Relaxed structures from a DFT study of the etch step (*O)SiCl3 + HCl(g) + H2O(g) → *OH + H2O(g) + SiCl4(g) (HCl breaking the last Si-O back bond, with H2O as the proton's relay; once the site has reacted with 1 HCl) on α-quartz SiO2(0001) with 9.7 geminal silanols per nm²

They can include metastable forms, forms that only their symmetry keeps from distorting, and reference structures, such as a clean host or a free molecule. Many lattices were held, and may come from another functional. Learned potentials proposed many of the starting structures, and made any amorphous part.

A slab (4 Cl, 30 H, 83 O and 35 Si atoms), relaxed in r2SCAN+rVV10 with the first 56 atoms held:
152
Lattice="12.8783 0 0 -6.4392 11.153 0 0 0 30" pbc="T T F"
O 4.898 0.035 6
H 0.004 0.703 6.009
O 0.299 1.628 6
H 8.283 2.296 6.009
O 8.578 3.221 6
H 3.683 3.89 6.009
O 3.978 4.815 6
H -0.916 5.483 6.009
O -0.621 6.408 6
H 7.363 7.076 6.009
O 7.658 8.001 6
H 2.764 8.669 6.009
O 3.058 9.595 6
H -1.836 10.263 6.009
H 6.634 0.006 6.192
H 2.035 1.599 6.192
H 10.314 3.192 6.192
H 5.714 4.786 6.192
H 1.115 6.379 6.192
H -3.484 7.972 6.192
H 4.794 9.565 6.192
O 7.541 0.274 6.441
O 2.942 1.867 6.441
O -1.658 3.46 6.441
O 6.621 5.053 6.441
O 2.022 6.647 6.441
O -2.578 8.24 6.441
O 5.701 9.833 6.441
Si 4.106 0.968 7.098
Si -0.493 2.562 7.098
Si 7.786 4.155 7.098
Si 3.187 5.748 7.098
Si -1.413 7.341 7.098
Si 6.866 8.935 7.098
Si 2.267 10.528 7.098
O 9.677 0.513 7.697
O 5.077 2.107 7.697
O 0.478 3.7 7.697
O 8.757 5.293 7.697
O 4.157 6.887 7.697
O -0.442 8.48 7.697
O -5.042 10.073 7.697
O -0.869 1.538 8.291
O 7.41 3.131 8.291
O 2.81 4.724 8.291
O -1.789 6.317 8.291
O 6.49 7.911 8.291
O 1.891 9.504 8.291
O -2.709 11.097 8.291
Si 10.744 0.739 8.89
Si 6.144 2.333 8.89
Si 1.545 3.926 8.89
Si -3.054 5.519 8.89
Si 5.225 7.113 8.89
Si 0.625 8.706 8.89
Si -3.974 10.299 8.89
O 6.568 0.907 9.512
O 2.059 2.535 9.535
O 10.33 4.102 9.467
O 5.712 5.697 9.48
O 1.093 7.291 9.494
O -3.481 8.887 9.486
O 4.806 10.469 9.458
O 10.042 1.561 10.08
O 5.47 3.171 10.096
O 0.852 4.772 10.086
O 9.149 6.371 10.097
O 4.491 7.93 10.066
O -0.078 9.54 10.096
O -4.637 11.15 10.087
Si 4.444 9.431 10.643
Si 1.763 1.474 10.725
Si 10.002 3.062 10.659
Si 5.423 4.667 10.689
Si 0.825 6.26 10.707
Si -3.753 7.87 10.715
Si -0.152 11.025 10.724
O 8.519 3.306 11.238
O 2.96 9.707 11.211
O 0.276 1.694 11.321
O 3.96 4.861 11.342
O -0.603 6.48 11.428
O 7.688 8.153 11.397
O 4.855 0.074 11.459
O -1.778 3.256 11.827
O 6.547 4.917 11.825
O 1.978 6.498 11.819
O -2.605 8.095 11.833
O 5.502 9.595 11.836
O 7.413 0.114 11.861
O 2.851 1.665 11.924
Si 7.873 4.213 12.409
Si 2.328 10.592 12.404
Si -0.46 2.582 12.451
Si 3.27 5.79 12.47
Si -1.34 7.396 12.542
Si 6.874 9.039 12.48
Si 4.157 0.996 12.596
O 9.808 0.562 12.9
O 0.577 3.714 12.949
O 8.975 5.275 12.912
O -5.093 10.305 12.911
O 4.344 6.858 13.001
O 5.214 2.097 13.132
O -0.296 8.49 13.125
H -5.563 10.919 13.491
O -0.828 1.656 13.73
O 7.492 3.3 13.675
O 2.792 4.913 13.746
O 2.01 9.654 13.681
O -1.826 6.538 13.82
O 6.503 8.152 13.778
O 3.745 0.132 13.921
Si 10.746 0.803 14.207
Si 1.489 4.101 14.219
Si -2.997 5.494 14.247
Si 6.292 2.426 14.303
Si 5.292 7.21 14.275
Si 0.796 8.787 14.284
O -2.085 4.241 14.75
O 4.938 10.636 14.849
O 6.068 5.947 14.923
O 7.102 1.184 14.955
O 2.12 2.832 15.024
O 1.488 7.493 14.957
H 10.376 3.412 15.075
H 1.032 6.632 15.105
H 4.518 9.783 15.076
H 6.739 0.317 15.231
H -0.39 4.817 15.153
O 0.572 5.013 15.225
H 5.651 5.097 15.165
H 8.942 1.578 15.264
O 9.906 1.737 15.256
H 7.983 6.091 15.288
H 3.411 7.782 15.328
O 4.352 8.036 15.332
H 1.518 2.155 15.366
O 5.498 3.321 15.413
O 8.939 6.002 15.45
O 0.135 9.764 15.428
Si -3.154 10.827 15.374
Cl -2.934 8.833 15.597
Cl 1.327 0.018 15.861
H -0.578 9.398 15.963
H 5.758 3.226 16.35
H 3.118 3.772 16.368
Cl 4.361 0.613 16.82
O 3.323 4.493 16.995
H 2.489 4.699 17.434
H 4.479 4.028 17.912
Cl 5.602 3.557 18.514

A slab (4 Cl, 30 H, 83 O and 35 Si atoms), relaxed in r2SCAN+rVV10 with the first 56 atoms held:
152
Lattice="12.8783 0 0 -6.4392 11.153 0 0 0 30" pbc="T T F"
O 4.898 0.035 6
H 0.004 0.703 6.009
O 0.299 1.628 6
H 8.283 2.296 6.009
O 8.578 3.221 6
H 3.683 3.89 6.009
O 3.978 4.815 6
H -0.916 5.483 6.009
O -0.621 6.408 6
H 7.363 7.076 6.009
O 7.658 8.001 6
H 2.764 8.669 6.009
O 3.058 9.595 6
H -1.836 10.263 6.009
H 6.634 0.006 6.192
H 2.035 1.599 6.192
H 10.314 3.192 6.192
H 5.714 4.786 6.192
H 1.115 6.379 6.192
H -3.484 7.972 6.192
H 4.794 9.565 6.192
O 7.541 0.274 6.441
O 2.942 1.867 6.441
O -1.658 3.46 6.441
O 6.621 5.053 6.441
O 2.022 6.647 6.441
O -2.578 8.24 6.441
O 5.701 9.833 6.441
Si 4.106 0.968 7.098
Si -0.493 2.562 7.098
Si 7.786 4.155 7.098
Si 3.187 5.748 7.098
Si -1.413 7.341 7.098
Si 6.866 8.935 7.098
Si 2.267 10.528 7.098
O 9.677 0.513 7.697
O 5.077 2.107 7.697
O 0.478 3.7 7.697
O 8.757 5.293 7.697
O 4.157 6.887 7.697
O -0.442 8.48 7.697
O -5.042 10.073 7.697
O -0.869 1.538 8.291
O 7.41 3.131 8.291
O 2.81 4.724 8.291
O -1.789 6.317 8.291
O 6.49 7.911 8.291
O 1.891 9.504 8.291
O -2.709 11.097 8.291
Si 10.744 0.739 8.89
Si 6.144 2.333 8.89
Si 1.545 3.926 8.89
Si -3.054 5.519 8.89
Si 5.225 7.113 8.89
Si 0.625 8.706 8.89
Si -3.974 10.299 8.89
O 6.564 0.902 9.505
O 2.048 2.522 9.508
O 10.312 4.109 9.496
O 5.726 5.704 9.485
O 1.101 7.285 9.475
O -3.477 8.891 9.492
O 4.788 10.466 9.466
O 10.066 1.574 10.091
O 5.475 3.173 10.094
O 0.87 4.765 10.099
O 9.142 6.378 10.094
O 4.486 7.929 10.065
O -0.081 9.527 10.094
O -4.654 11.145 10.082
Si 1.748 1.474 10.705
Si 10.028 3.066 10.698
Si 5.44 4.667 10.69
Si 0.845 6.263 10.697
Si -3.748 7.874 10.72
Si 4.429 9.427 10.652
Si -0.166 11.015 10.71
O 2.947 9.69 11.234
O 0.276 1.702 11.326
O 8.559 3.275 11.332
O 3.975 4.868 11.337
O 4.822 0.042 11.415
O -0.586 6.476 11.41
O 7.704 8.176 11.42
O -1.726 3.287 11.844
O 6.57 4.902 11.825
O 2.004 6.52 11.796
O -2.594 8.08 11.835
O 5.495 9.593 11.839
O 7.387 0.105 11.854
O 2.847 1.68 11.885
Si 2.296 10.585 12.414
Si 4.15 0.998 12.535
Si -0.43 2.577 12.487
Si 7.871 4.202 12.465
Si 3.296 5.819 12.452
Si -1.318 7.388 12.53
Si 6.873 9.063 12.49
O 9.773 0.567 12.893
O -5.129 10.357 12.92
O 5.235 2.096 13.008
O 0.654 3.635 13.046
O 8.96 5.272 12.982
O 4.393 6.872 12.97
O -0.28 8.483 13.106
H -5.655 11.002 13.416
O -0.85 1.617 13.722
O 2.828 4.966 13.742
O 1.97 9.684 13.713
O 7.439 3.337 13.757
O -1.783 6.502 13.797
O 6.514 8.178 13.795
O 3.745 0.205 13.899
Si 10.713 0.787 14.199
Si 6.2 2.441 14.27
Si 1.593 4.09 14.281
Si -2.935 5.464 14.261
Si 5.31 7.216 14.27
Si 0.779 8.77 14.304
O -2.038 4.197 14.745
O 6.978 1.188 14.943
O 6.094 5.966 14.941
O 1.545 7.466 14.889
O 4.886 10.617 14.851
O 2.4 2.911 15.066
H 10.407 3.375 15.069
H 4.465 9.764 15.069
H 8.914 1.596 15.25
O 9.88 1.734 15.248
H -0.309 4.772 15.191
H 5.681 5.107 15.161
H 1.067 6.65 15.151
H 6.583 0.363 15.278
H 4.364 3.183 15.338
O 5.324 3.348 15.313
O 0.649 4.945 15.306
H 3.383 7.769 15.251
O 4.33 8.002 15.322
Cl -3.273 8.82 15.297
Si -3.247 10.823 15.291
H 8.118 6.117 15.383
O 9.07 5.982 15.525
O 0.056 9.638 15.481
H 1.888 2.285 15.598
Cl 1.287 0.208 15.827
H -0.406 9.082 16.136
H -1.931 7.127 16.726
Cl 4.332 0.403 16.81
O -0.999 7.368 16.803
H -0.636 6.795 17.486
H 4.463 5.86 19.648
Cl 4.53 4.976 20.568

A slab (28 H, 82 O and 34 Si atoms), relaxed in r2SCAN+rVV10 with the first 56 atoms held:
144
Lattice="12.8783 0 0 -6.4392 11.153 0 0 0 30" pbc="T T F"
O 4.898 0.035 6
H 0.004 0.703 6.009
O 0.299 1.628 6
H 8.283 2.296 6.009
O 8.578 3.221 6
H 3.683 3.89 6.009
O 3.978 4.815 6
H -0.916 5.483 6.009
O -0.621 6.408 6
H 7.363 7.076 6.009
O 7.658 8.001 6
H 2.764 8.669 6.009
O 3.058 9.595 6
H -1.836 10.263 6.009
H 6.634 0.006 6.192
H 2.035 1.599 6.192
H 10.314 3.192 6.192
H 5.714 4.786 6.192
H 1.115 6.379 6.192
H -3.484 7.972 6.192
H 4.794 9.565 6.192
O 7.541 0.274 6.441
O 2.942 1.867 6.441
O -1.658 3.46 6.441
O 6.621 5.053 6.441
O 2.022 6.647 6.441
O -2.578 8.24 6.441
O 5.701 9.833 6.441
Si 4.106 0.968 7.098
Si -0.493 2.562 7.098
Si 7.786 4.155 7.098
Si 3.187 5.748 7.098
Si -1.413 7.341 7.098
Si 6.866 8.935 7.098
Si 2.267 10.528 7.098
O 9.677 0.513 7.697
O 5.077 2.107 7.697
O 0.478 3.7 7.697
O 8.757 5.293 7.697
O 4.157 6.887 7.697
O -0.442 8.48 7.697
O -5.042 10.073 7.697
O -0.869 1.538 8.291
O 7.41 3.131 8.291
O 2.81 4.724 8.291
O -1.789 6.317 8.291
O 6.49 7.911 8.291
O 1.891 9.504 8.291
O -2.709 11.097 8.291
Si 10.744 0.739 8.89
Si 6.144 2.333 8.89
Si 1.545 3.926 8.89
Si -3.054 5.519 8.89
Si 5.225 7.113 8.89
Si 0.625 8.706 8.89
Si -3.974 10.299 8.89
O 6.659 0.913 9.451
O 2.057 2.529 9.53
O 10.294 4.106 9.498
O 5.693 5.69 9.483
O 1.086 7.287 9.499
O -3.494 8.879 9.468
O 4.786 10.472 9.48
O 10.048 1.573 10.085
O 5.475 3.157 10.107
O 0.846 4.757 10.083
O 9.132 6.377 10.092
O 4.515 7.938 10.081
O -0.055 9.543 10.087
O -4.647 11.138 10.096
Si 1.761 1.472 10.724
Si 9.999 3.063 10.698
Si 5.42 4.658 10.695
Si 0.806 6.243 10.701
Si -3.756 7.876 10.705
Si 4.456 9.435 10.675
Si -0.102 11.046 10.66
O 4.862 0.139 11.247
O 0.283 1.703 11.338
O 2.984 9.68 11.293
O 8.539 3.282 11.352
O 3.958 4.844 11.361
O -0.646 6.423 11.386
O 7.72 8.2 11.444
O 7.424 0.124 11.838
O -1.752 3.278 11.836
O 6.552 4.918 11.818
O 1.945 6.46 11.829
O -2.591 8.114 11.796
O 5.545 9.63 11.843
O 2.849 1.624 11.922
Si 2.32 10.606 12.443
Si 4.172 0.89 12.503
Si -0.435 2.607 12.469
Si 7.848 4.22 12.477
Si 3.247 5.772 12.478
Si -1.334 7.388 12.487
Si 6.869 9.031 12.537
O 9.815 0.568 12.931
O 0.607 3.726 12.981
O 8.928 5.3 12.988
O 4.299 6.869 12.998
O -0.231 8.463 12.965
O 5.221 1.948 13.121
O -5.126 10.279 13.126
H -3.461 10.533 13.593
H -5.657 10.829 13.723
O -2.597 10.987 13.7
O -0.831 1.705 13.755
O 7.375 3.366 13.762
O 2.801 4.916 13.783
O -1.833 6.611 13.809
O 6.46 8.11 13.791
O 1.932 9.739 13.753
Si 10.756 0.84 14.231
Si 6.184 2.436 14.327
Si 1.493 4.112 14.278
Si -3.026 5.618 14.293
Si 5.217 7.213 14.294
Si 0.637 8.904 14.257
H -1.198 10.08 14.738
O -2.154 4.356 14.845
O 5.009 10.688 14.863
O 5.955 5.961 14.995
O 7.005 1.273 15.099
O 2.155 2.833 15.053
H 10.312 3.514 15.13
O 1.312 7.709 15.112
H 4.58 9.843 15.106
O -0.332 9.884 15.147
H -0.391 4.843 15.201
H 5.553 5.092 15.198
H 6.644 0.372 15.254
H 8.931 1.598 15.295
O 9.894 1.759 15.273
H 4.3 3.155 15.308
O 5.25 3.348 15.323
O 0.571 5.034 15.258
H 7.976 6.258 15.328
H 0.895 6.837 15.261
H 3.329 7.919 15.298
O 4.287 8.099 15.309
O 8.94 6.289 15.438
H 1.6 2.328 15.653
